Relaxed structures: P63/mcm Hf5Si3(0001) on P63mc AlN(10-10)

2 cells of Hf5Si3(0001) on 7 of AlN(10-10), with [11-20] along [2-423]; the film is strained by +4.6% and −3.2% in the plane and −0.2% along its normal. The learned potential PET-MAD placed the film on the substrate, for up to three pairs of terminations. DFT then relaxed up to 6 Å on each side of the interface, with the rest of the substrate held and the rest of the film rigid, and the same atoms of each slab alone.

The interface (98 Al, 50 Hf, 98 N and 30 Si atoms), relaxed in r2SCAN+rVV10:
276
Lattice="-6.2031 4.9718 0 -9.3047 -9.9436 0 0 0 44.8" pbc="T T F"
N -12.408 -6.856 6.94
N -9.306 -6.856 6.94
N -12.408 -1.884 6.94
N -9.306 -1.884 6.94
N -6.205 -1.884 6.94
N -3.103 -1.884 6.94
N -6.205 3.088 6.94
Al -12.409 -5.106 7.136
Al -9.308 -5.106 7.136
Al -6.206 -5.106 7.136
Al -9.308 -0.134 7.136
Al -6.206 -0.134 7.136
Al -3.104 -0.134 7.136
Al -6.206 4.838 7.136
Al -10.856 -7.439 7.706
Al -7.755 -7.439 7.706
Al -10.856 -2.468 7.706
Al -7.755 -2.468 7.706
Al -4.653 -2.468 7.706
Al -7.755 2.504 7.706
Al -4.653 2.504 7.706
N -13.96 -4.367 7.769
N -10.858 -4.367 7.769
N -7.757 -4.367 7.769
N -4.655 -4.367 7.769
N -7.757 0.605 7.769
N -4.655 0.605 7.769
N -1.553 0.605 7.769
N -10.857 -6.879 9.579
N -7.755 -6.879 9.579
Al -13.958 -4.994 9.615
Al -10.857 -4.994 9.615
Al -7.755 -4.994 9.615
N -10.857 -1.907 9.579
N -7.755 -1.907 9.579
N -4.654 -1.907 9.579
Al -10.857 -0.023 9.615
Al -7.755 -0.023 9.615
Al -4.654 -0.023 9.615
Al -1.552 -0.023 9.615
N -7.755 3.065 9.579
N -4.654 3.065 9.579
N -9.306 -9.357 10.466
Al -12.407 -7.454 10.462
Al -9.306 -7.454 10.462
N -12.408 -4.386 10.466
N -9.306 -4.386 10.466
N -6.205 -4.386 10.466
Al -12.407 -2.482 10.462
Al -9.306 -2.482 10.462
Al -6.204 -2.482 10.462
Al -3.103 -2.482 10.462
N -9.306 0.586 10.466
N -6.205 0.586 10.466
N -3.103 0.586 10.466
Al -6.204 2.489 10.462
N -12.406 -6.878 12.26
N -9.305 -6.878 12.26
Al -12.406 -4.98 12.26
Al -9.305 -4.98 12.26
Al -6.203 -4.98 12.26
N -12.406 -1.906 12.26
N -9.305 -1.906 12.26
N -6.203 -1.906 12.26
N -3.102 -1.906 12.26
Al -9.305 -0.008 12.26
Al -6.203 -0.008 12.26
Al -3.102 -0.008 12.26
N -6.203 3.066 12.26
Al -6.203 4.963 12.26
Al -10.856 -7.466 13.156
Al -7.754 -7.466 13.156
N -13.957 -4.392 13.156
N -10.856 -4.392 13.156
N -7.754 -4.392 13.156
N -4.652 -4.392 13.156
Al -10.856 -2.494 13.156
Al -7.754 -2.494 13.156
Al -4.652 -2.494 13.156
N -7.754 0.58 13.156
N -4.652 0.58 13.156
N -1.551 0.58 13.156
Al -7.754 2.477 13.156
Al -4.652 2.477 13.156
N -10.856 -6.878 14.946
N -7.754 -6.878 14.946
Al -13.957 -4.98 14.946
Al -10.855 -4.98 14.946
Al -7.754 -4.98 14.946
N -10.856 -1.906 14.946
N -7.754 -1.906 14.946
N -4.652 -1.906 14.946
Al -10.856 -0.008 14.946
Al -7.754 -0.008 14.946
Al -4.652 -0.008 14.946
Al -1.551 -0.008 14.946
N -7.754 3.066 14.946
N -4.652 3.066 14.946
N -9.305 -9.364 15.842
Al -9.305 -7.466 15.842
N -12.406 -4.392 15.842
N -9.305 -4.392 15.842
N -6.203 -4.392 15.842
Al -12.406 -2.494 15.842
Al -9.305 -2.494 15.842
Al -6.203 -2.494 15.842
Al -3.102 -2.494 15.842
N -9.305 0.58 15.842
N -6.203 0.58 15.842
N -3.102 0.58 15.842
Al -6.203 2.477 15.842
Al -3.102 2.477 15.842
N -12.406 -6.878 17.632
N -9.305 -6.878 17.632
Al -12.406 -4.98 17.632
Al -9.305 -4.98 17.632
Al -6.203 -4.98 17.632
N -12.406 -1.906 17.632
N -9.305 -1.906 17.632
N -6.203 -1.906 17.632
N -3.102 -1.906 17.632
Al -9.305 -0.008 17.632
Al -6.203 -0.008 17.632
Al -3.102 -0.008 17.632
N -6.203 3.066 17.632
Al -6.203 4.963 17.632
Al -10.856 -7.466 18.528
Al -7.754 -7.466 18.528
N -13.957 -4.392 18.528
N -10.856 -4.392 18.528
N -7.754 -4.392 18.528
N -4.652 -4.392 18.528
Al -10.856 -2.494 18.528
Al -7.754 -2.494 18.528
Al -4.652 -2.494 18.528
N -7.754 0.58 18.528
N -4.652 0.58 18.528
N -1.551 0.58 18.528
Al -7.754 2.477 18.528
Al -4.652 2.477 18.528
N -10.856 -6.86 20.294
N -7.759 -6.859 20.331
Al -13.953 -4.985 20.277
Al -10.856 -4.965 20.301
Al -7.753 -4.961 20.348
N -10.858 -1.904 20.328
N -7.753 -1.914 20.343
N -4.657 -1.919 20.339
Al -10.843 -0.013 20.345
Al -4.679 -0.023 20.301
Al -1.532 -0.039 20.259
N -4.67 3.06 20.331
Al -7.758 -0.016 20.358
N -7.739 3.039 20.352
N -9.304 -9.34 21.119
N -12.429 -4.369 21.141
N -3.083 0.574 21.069
Al -9.323 -7.429 21.217
N -9.33 -4.39 21.219
N -6.175 -4.383 21.244
Al -3.108 -2.553 21.218
Al -12.414 -2.468 21.249
Al -3.086 2.461 21.169
Al -9.317 -2.487 21.254
Al -6.212 -2.496 21.272
N -9.299 0.547 21.308
N -6.2 0.564 21.266
Al -6.185 2.454 21.288
Al -9.282 -9.895 22.843
Al -3.02 -0.078 22.753
N -12.363 -6.909 22.925
Al -12.442 -5.045 22.855
N -9.381 -6.898 23.038
Al -9.427 -4.985 23.025
Al -6.164 -4.948 23.05
N -3.093 -1.958 23.009
N -9.339 -1.867 23.046
N -12.421 -1.859 23.055
N -6.219 -1.919 23.103
Al -6.139 -0.032 23.086
Al -9.279 0 23.196
N -6.168 3.082 23.157
N -7.803 -4.34 23.735
N -11.014 -4.355 23.816
N -4.486 0.523 23.76
N -1.534 0.488 23.801
N -13.967 -4.424 23.857
Al -7.823 -7.42 23.989
Al -10.858 -2.472 23.989
Al -4.655 -2.457 23.989
Al -7.839 -2.443 24.04
Al -7.788 2.372 23.98
Al -4.462 2.433 24.018
Al -10.903 -7.513 24.059
N -4.649 -4.335 24.13
N -7.641 0.499 24.081
Hf -6.224 4.311 25.348
Hf -3.152 0.104 25.365
Hf -12.419 -4.312 25.519
Hf -7.73 -4.812 25.698
Hf -4.479 -4.395 26.374
Si -2.074 -2.18 26.434
Hf -7.358 0.16 26.371
Si -12.111 -1.715 26.748
Hf -12.32 -6.917 26.957
Si -6.649 -2.582 26.954
Hf -8.637 -7.461 27.098
Si -10.072 -5.199 27.05
Hf -9.418 -2.392 27.096
Si -4.607 0.9 27.364
Si -14.266 -5.047 27.486
Hf -1.593 0.407 27.637
Hf -4.277 -1.587 28.022
Hf -6.246 2.722 28.238
Hf -7.537 -4.823 28.378
Hf -12.073 -3.904 28.368
Si -6.054 0.274 29.512
Si -13.133 -6.16 29.602
Si -5.276 -3.697 29.564
Hf -10.305 -6.414 29.706
Si -9.675 -3.638 29.738
Hf -7.485 -1.962 29.712
Hf -11.06 -1.331 29.749
Si -7.598 -7.172 29.758
Hf -8.721 1.029 29.755
Hf -3.424 1.159 29.84
Hf -9.075 -9.378 29.947
Si -1.992 -1.165 29.852
Hf -7.552 -4.832 31.092
Hf -12.164 -4.027 31.091
Hf -4.41 -1.541 31.091
Hf -6.001 2.626 31.092
Hf -8.615 -7.502 32.454
Hf -12.2 -6.888 32.453
Si -10.021 -5.223 32.452
Si -14.394 -5.121 32.456
Hf -4.446 -4.402 32.453
Si -6.64 -2.635 32.456
Hf -9.452 -2.489 32.454
Si -12.1 -1.652 32.453
Hf -7.064 -0.044 32.454
Hf -1.698 -0.003 32.454
Si -4.346 0.834 32.453
Si -8.47 2.235 32.452
Hf -7.553 -4.844 33.839
Hf -12.172 -4.03 33.838
Hf -4.418 -1.545 33.838
Hf -6.002 2.613 33.839
Hf -9.074 -9.45 35.132
Hf -10.29 -6.422 35.115
Hf -7.523 -1.993 35.132
Hf -11.124 -1.377 35.148
Hf -8.739 1.035 35.115
Hf -3.37 1.108 35.148
Si -7.636 -7.208 35.195
Si -13.079 -6.221 35.196
Si -9.706 -3.676 35.186
Si -5.325 -3.735 35.196
Si -1.952 -1.19 35.186
Si -6.085 0.249 35.195
Hf -7.516 -4.869 36.716
Hf -12.208 -3.992 36.713
Hf -4.454 -1.506 36.713
Hf -5.965 2.589 36.716
Hf -12.135 -6.903 37.746
Si -10.024 -5.199 37.71
Hf -4.381 -4.417 37.746
Hf -9.427 -2.418 37.683
Hf -1.673 0.068 37.683
Si -8.473 2.258 37.71
Hf -8.717 -7.515 37.76
Si -14.436 -5.108 37.821
Si -6.682 -2.622 37.821
Hf -7.166 -0.058 37.76
Si -12.022 -1.635 37.893
Si -4.268 0.851 37.893

The strained slab of P63/mcm Hf5Si3(0001) alone (50 Hf and 30 Si atoms), relaxed in r2SCAN+rVV10:
80
Lattice="-6.2031 4.9718 0 -9.3047 -9.9436 0 0 0 25.6" pbc="T T F"
Hf -7.569 -4.939 6.659
Hf -12.308 -4.048 6.665
Hf -4.552 -1.563 6.665
Hf -6.02 2.52 6.659
Si -10.056 -5.18 7.827
Si -8.505 2.277 7.829
Si -14.428 -5.175 7.928
Si -6.674 -2.689 7.927
Si -12.15 -1.695 7.973
Si -4.396 0.791 7.972
Hf -8.672 -7.517 8.154
Hf -12.229 -6.903 8.205
Hf -4.475 -4.417 8.205
Hf -7.122 -0.06 8.155
Hf -9.467 -2.482 8.258
Hf -1.713 0.004 8.257
Hf -7.615 -4.848 9.373
Hf -12.185 -4.07 9.377
Hf -4.432 -1.584 9.377
Hf -6.064 2.609 9.373
Hf -9.094 -9.464 10.784
Si -7.657 -7.229 10.765
Hf -10.312 -6.412 10.769
Si -13.109 -6.254 10.792
Si -5.355 -3.768 10.792
Si -9.733 -3.659 10.81
Hf -7.543 -2.007 10.784
Hf -11.165 -1.392 10.796
Si -1.979 -1.173 10.81
Si -6.106 0.229 10.765
Hf -8.761 1.046 10.77
Hf -3.411 1.094 10.795
Hf -7.591 -4.857 12.14
Hf -12.202 -4.051 12.138
Hf -4.448 -1.566 12.138
Hf -6.04 2.601 12.14
Hf -8.654 -7.526 13.501
Hf -12.239 -6.913 13.5
Si -10.06 -5.248 13.499
Si -14.433 -5.145 13.503
Hf -4.485 -4.427 13.5
Si -6.679 -2.66 13.503
Hf -9.491 -2.513 13.501
Si -12.139 -1.677 13.5
Hf -7.103 -0.069 13.501
Hf -1.737 -0.027 13.501
Si -4.385 0.809 13.5
Si -8.509 2.21 13.499
Hf -7.592 -4.869 14.886
Hf -12.211 -4.055 14.885
Hf -4.457 -1.569 14.885
Hf -6.041 2.589 14.886
Hf -9.112 -9.475 16.179
Si -7.675 -7.233 16.242
Hf -10.329 -6.447 16.162
Si -13.118 -6.246 16.243
Si -5.364 -3.76 16.243
Si -9.744 -3.7 16.233
Hf -7.562 -2.017 16.179
Hf -11.163 -1.402 16.195
Si -1.99 -1.214 16.233
Si -6.124 0.225 16.242
Hf -8.778 1.011 16.162
Hf -3.409 1.084 16.195
Hf -7.555 -4.894 17.763
Hf -12.247 -4.017 17.76
Hf -4.493 -1.531 17.76
Hf -6.004 2.564 17.763
Hf -9.466 -2.443 18.73
Hf -1.712 0.043 18.73
Hf -8.755 -7.54 18.807
Hf -12.173 -6.927 18.793
Si -10.063 -5.224 18.757
Hf -4.419 -4.441 18.793
Hf -7.205 -0.082 18.807
Si -8.512 2.234 18.757
Si -14.475 -5.132 18.868
Si -6.721 -2.647 18.868
Si -12.061 -1.66 18.94
Si -4.307 0.826 18.94

The interface (98 Al, 50 Hf, 98 N and 30 Si atoms), relaxed in r2SCAN+rVV10:
276
Lattice="-6.2031 4.9718 0 -9.3047 -9.9436 0 0 0 44.8" pbc="T T F"
N -12.408 -6.856 6.747
N -9.306 -6.856 6.747
N -12.408 -1.884 6.747
N -9.306 -1.884 6.747
N -6.205 -1.884 6.747
N -3.103 -1.884 6.747
N -6.205 3.088 6.747
Al -12.409 -5.106 6.944
Al -9.308 -5.106 6.944
Al -6.206 -5.106 6.944
Al -9.308 -0.134 6.944
Al -6.206 -0.134 6.944
Al -3.104 -0.134 6.944
Al -6.206 4.838 6.944
Al -10.856 -7.439 7.513
Al -7.755 -7.439 7.513
Al -10.856 -2.468 7.513
Al -7.755 -2.468 7.513
Al -4.653 -2.468 7.513
Al -7.755 2.504 7.513
Al -4.653 2.504 7.513
N -13.96 -4.367 7.577
N -10.858 -4.367 7.577
N -7.757 -4.367 7.577
N -4.655 -4.367 7.577
N -7.757 0.605 7.577
N -4.655 0.605 7.577
N -1.553 0.605 7.577
N -10.857 -6.879 9.387
N -7.755 -6.879 9.387
Al -13.958 -4.994 9.423
Al -10.857 -4.994 9.423
Al -7.755 -4.994 9.423
N -10.857 -1.907 9.387
N -7.755 -1.907 9.387
N -4.654 -1.907 9.387
Al -10.857 -0.023 9.423
Al -7.755 -0.023 9.423
Al -4.654 -0.023 9.423
Al -1.552 -0.023 9.423
N -7.755 3.065 9.387
N -4.654 3.065 9.387
N -9.306 -9.357 10.273
Al -12.407 -7.454 10.269
Al -9.306 -7.454 10.269
N -12.408 -4.386 10.273
N -9.306 -4.386 10.273
N -6.205 -4.386 10.273
Al -12.407 -2.482 10.269
Al -9.306 -2.482 10.269
Al -6.204 -2.482 10.269
Al -3.103 -2.482 10.269
N -9.306 0.586 10.273
N -6.205 0.586 10.273
N -3.103 0.586 10.273
Al -6.204 2.489 10.269
N -12.406 -6.878 12.068
N -9.305 -6.878 12.068
Al -12.406 -4.98 12.068
Al -9.305 -4.98 12.068
Al -6.203 -4.98 12.068
N -12.406 -1.906 12.068
N -9.305 -1.906 12.068
N -6.203 -1.906 12.068
N -3.102 -1.906 12.068
Al -9.305 -0.008 12.068
Al -6.203 -0.008 12.068
Al -3.102 -0.008 12.068
N -6.203 3.066 12.068
Al -6.203 4.963 12.068
Al -10.856 -7.466 12.963
Al -7.754 -7.466 12.963
N -13.957 -4.392 12.963
N -10.856 -4.392 12.963
N -7.754 -4.392 12.963
N -4.652 -4.392 12.963
Al -10.856 -2.494 12.963
Al -7.754 -2.494 12.963
Al -4.652 -2.494 12.963
N -7.754 0.58 12.963
N -4.652 0.58 12.963
N -1.551 0.58 12.963
Al -7.754 2.477 12.963
Al -4.652 2.477 12.963
N -10.856 -6.878 14.754
N -7.754 -6.878 14.754
Al -13.957 -4.98 14.754
Al -10.855 -4.98 14.754
Al -7.754 -4.98 14.754
N -10.856 -1.906 14.754
N -7.754 -1.906 14.754
N -4.652 -1.906 14.754
Al -10.856 -0.008 14.754
Al -7.754 -0.008 14.754
Al -4.652 -0.008 14.754
Al -1.551 -0.008 14.754
N -7.754 3.066 14.754
N -4.652 3.066 14.754
N -9.305 -9.364 15.649
Al -9.305 -7.466 15.649
N -12.406 -4.392 15.649
N -9.305 -4.392 15.649
N -6.203 -4.392 15.649
Al -12.406 -2.494 15.649
Al -9.305 -2.494 15.649
Al -6.203 -2.494 15.649
Al -3.102 -2.494 15.649
N -9.305 0.58 15.649
N -6.203 0.58 15.649
N -3.102 0.58 15.649
Al -6.203 2.477 15.649
Al -3.102 2.477 15.649
N -12.406 -6.878 17.44
N -9.305 -6.878 17.44
Al -12.406 -4.98 17.44
Al -9.305 -4.98 17.44
Al -6.203 -4.98 17.44
N -12.406 -1.906 17.44
N -9.305 -1.906 17.44
N -6.203 -1.906 17.44
N -3.102 -1.906 17.44
Al -9.305 -0.008 17.44
Al -6.203 -0.008 17.44
Al -3.102 -0.008 17.44
N -6.203 3.066 17.44
Al -6.203 4.963 17.44
Al -10.856 -7.466 18.335
Al -7.754 -7.466 18.335
N -13.957 -4.392 18.335
N -10.856 -4.392 18.335
N -7.754 -4.392 18.335
N -4.652 -4.392 18.335
Al -10.856 -2.494 18.335
Al -7.754 -2.494 18.335
Al -4.652 -2.494 18.335
N -7.754 0.58 18.335
N -4.652 0.58 18.335
N -1.551 0.58 18.335
Al -7.754 2.477 18.335
Al -4.652 2.477 18.335
N -10.842 -6.875 20.135
N -7.745 -6.877 20.129
Al -13.962 -4.979 20.123
Al -10.849 -4.974 20.128
Al -7.741 -4.978 20.135
N -10.85 -1.905 20.136
N -4.66 -1.911 20.132
Al -10.857 -0.007 20.142
Al -7.759 -0.006 20.125
Al -4.66 -0.012 20.115
Al -1.547 -0.006 20.117
N -7.752 3.07 20.123
N -4.655 3.069 20.115
N -7.761 -1.906 20.151
N -9.311 -9.364 21.025
Al -9.289 -7.474 21.023
N -12.415 -4.399 20.997
N -9.288 -4.388 21.012
Al -12.401 -2.504 21.025
Al -6.206 -2.509 21.034
Al -3.097 -2.488 21.009
N -9.301 0.588 21.032
N -6.206 0.59 21
N -3.106 0.586 20.977
Al -6.196 2.485 21.012
Al -3.106 2.472 20.996
N -6.197 -4.4 21.066
Al -9.317 -2.495 21.054
N -12.42 -6.929 22.786
N -9.234 -6.899 22.846
Al -12.378 -5.054 22.779
Al -9.299 -5.001 22.808
N -12.393 -1.914 22.827
N -6.21 -1.852 22.826
N -3.087 -1.828 22.785
Al -6.225 0.037 22.788
Al -0.019 -0.008 22.827
Al -9.3 0.052 22.846
Al -3.096 0.053 22.765
N -6.184 3.083 22.799
Al -6.202 -4.984 22.894
N -9.361 -1.84 22.901
N -10.852 -4.479 23.569
N -4.661 0.581 23.636
Al -7.694 -7.601 23.708
Al -10.838 -7.408 23.681
N -13.932 -4.519 23.662
N -7.785 -4.324 23.672
N -4.635 -4.258 23.677
Al -10.906 -2.683 23.711
Al -7.774 -2.414 23.71
Al -4.612 -2.371 23.691
N -1.59 0.626 23.681
N -7.73 0.717 23.665
Al -7.75 2.605 23.683
Al -4.648 2.489 23.783
Si -4.699 -0.058 25.378
Si -8.121 -4.175 25.504
Si -4.261 -4.244 25.499
Hf -13.958 -4.784 25.753
Hf -7.526 0.604 25.751
Hf -1.771 0.686 25.802
Si -12.514 -2.503 25.998
Si -11.717 -6.657 26.064
Hf -9.445 -1.67 26.145
Si -6.761 3.304 26.088
Hf -8.955 -6.869 26.257
Hf -6.279 -2.19 26.255
Hf -10.626 -4.307 26.696
Hf -3.232 -2.01 26.85
Hf -4.616 2.044 26.997
Hf -6.189 -5.115 27.147
Si -13.021 -5.601 28.429
Si -7.13 1.868 28.372
Si -10.726 -2.091 28.53
Si -2.988 0.34 28.532
Hf -10.847 -7.34 28.647
Hf -13.404 -2.961 28.61
Hf -6.509 4.563 28.595
Si -8.653 -5.634 28.668
Si -5.243 -3.054 28.66
Hf -8.057 -2.896 28.731
Hf -5.756 -0.461 28.71
Hf -9.238 0.135 28.691
Hf -6.174 -5.289 29.947
Hf -10.844 -4.464 29.85
Hf -3.015 -1.994 29.889
Hf -4.652 2.198 29.881
Hf -8.904 -6.818 31.317
Si -11.716 -6.672 31.319
Hf -13.91 -4.905 31.317
Si -3.962 -4.186 31.319
Si -8.335 -4.084 31.316
Si -12.459 -2.683 31.316
Hf -6.156 -2.419 31.317
Hf -9.741 -1.805 31.317
Si -4.705 -0.197 31.316
Hf -7.353 0.639 31.317
Hf -1.987 0.681 31.317
Si -6.785 3.374 31.316
Hf -6.193 -5.282 32.679
Hf -10.803 -4.473 32.679
Hf -3.049 -1.987 32.679
Hf -4.642 2.175 32.679
Hf -10.852 -7.336 34.033
Si -8.661 -5.674 34.021
Si -13.037 -5.571 34.029
Si -5.283 -3.085 34.029
Hf -13.438 -2.975 34.028
Hf -8.09 -2.93 34.04
Si -10.735 -2.106 34.035
Hf -5.684 -0.489 34.028
Hf -9.301 0.122 34.033
Si -2.981 0.38 34.035
Si -7.11 1.784 34.021
Hf -6.539 4.527 34.04
Hf -6.188 -5.287 35.442
Hf -10.808 -4.476 35.445
Hf -3.054 -1.99 35.445
Hf -4.637 2.171 35.442
Hf -8.914 -6.837 36.581
Hf -13.939 -4.902 36.626
Hf -6.185 -2.416 36.626
Hf -9.728 -1.811 36.647
Hf -7.363 0.621 36.581
Hf -1.974 0.675 36.647
Si -8.348 -4.143 36.83
Si -6.797 3.315 36.83
Si -11.74 -6.649 36.854
Si -3.986 -4.163 36.854
Si -12.436 -2.672 36.877
Si -4.682 -0.186 36.877
Hf -6.174 -5.25 38.153
Hf -10.791 -4.452 38.154
Hf -3.037 -1.966 38.154
Hf -4.623 2.208 38.153

The strained slab of P63/mcm Hf5Si3(0001) alone (50 Hf and 30 Si atoms), relaxed in r2SCAN+rVV10:
80
Lattice="-6.2031 4.9718 0 -9.3047 -9.9436 0 0 0 25.6" pbc="T T F"
Si -12.503 -2.677 6.602
Si -4.749 -0.191 6.603
Si -11.619 -6.684 6.655
Si -8.286 -4.035 6.739
Si -10.068 0.774 6.655
Si -6.735 3.422 6.738
Hf -13.881 -4.898 6.817
Hf -6.127 -2.413 6.817
Hf -9.707 -1.804 6.786
Hf -1.954 0.682 6.786
Hf -8.884 -6.811 6.87
Hf -7.334 0.646 6.87
Hf -6.125 -5.28 7.811
Hf -10.79 -4.437 7.805
Hf -3.036 -1.951 7.805
Hf -4.574 2.177 7.811
Hf -10.795 -7.307 9.412
Si -12.989 -5.566 9.351
Si -8.621 -5.62 9.367
Si -5.235 -3.08 9.35
Hf -13.412 -2.948 9.399
Hf -8.038 -2.892 9.407
Si -10.708 -2.092 9.354
Hf -5.658 -0.462 9.399
Hf -9.244 0.151 9.412
Si -2.954 0.394 9.354
Si -7.07 1.838 9.367
Hf -6.488 4.565 9.407
Hf -6.164 -5.261 10.706
Hf -10.778 -4.461 10.707
Hf -3.025 -1.975 10.707
Hf -4.613 2.196 10.706
Hf -8.875 -6.801 12.103
Si -11.687 -6.655 12.105
Hf -13.881 -4.888 12.102
Si -3.933 -4.169 12.105
Si -8.307 -4.067 12.101
Si -12.431 -2.666 12.102
Hf -6.127 -2.402 12.102
Hf -9.712 -1.788 12.103
Si -4.677 -0.18 12.102
Hf -7.324 0.656 12.103
Hf -1.958 0.698 12.103
Si -6.756 3.391 12.101
Hf -6.164 -5.265 13.464
Hf -10.774 -4.456 13.465
Hf -3.02 -1.97 13.465
Hf -4.614 2.193 13.464
Hf -10.823 -7.319 14.819
Si -8.633 -5.656 14.806
Si -13.008 -5.553 14.815
Si -5.255 -3.068 14.815
Hf -13.409 -2.958 14.813
Hf -8.062 -2.913 14.825
Si -10.706 -2.088 14.82
Hf -5.655 -0.472 14.813
Hf -9.272 0.139 14.819
Si -2.952 0.397 14.82
Si -7.082 1.801 14.806
Hf -6.511 4.545 14.825
Hf -6.16 -5.269 16.228
Hf -10.779 -4.459 16.23
Hf -3.025 -1.973 16.23
Hf -4.609 2.188 16.228
Hf -8.885 -6.82 17.366
Hf -13.911 -4.885 17.411
Hf -6.157 -2.399 17.411
Hf -9.699 -1.794 17.433
Hf -7.334 0.638 17.366
Hf -1.945 0.692 17.433
Si -11.711 -6.632 17.639
Si -8.319 -4.126 17.616
Si -3.957 -4.146 17.639
Si -6.768 3.332 17.616
Si -12.407 -2.655 17.662
Si -4.653 -0.169 17.662
Hf -6.146 -5.233 18.938
Hf -10.763 -4.435 18.939
Hf -3.009 -1.949 18.939
Hf -4.595 2.225 18.938
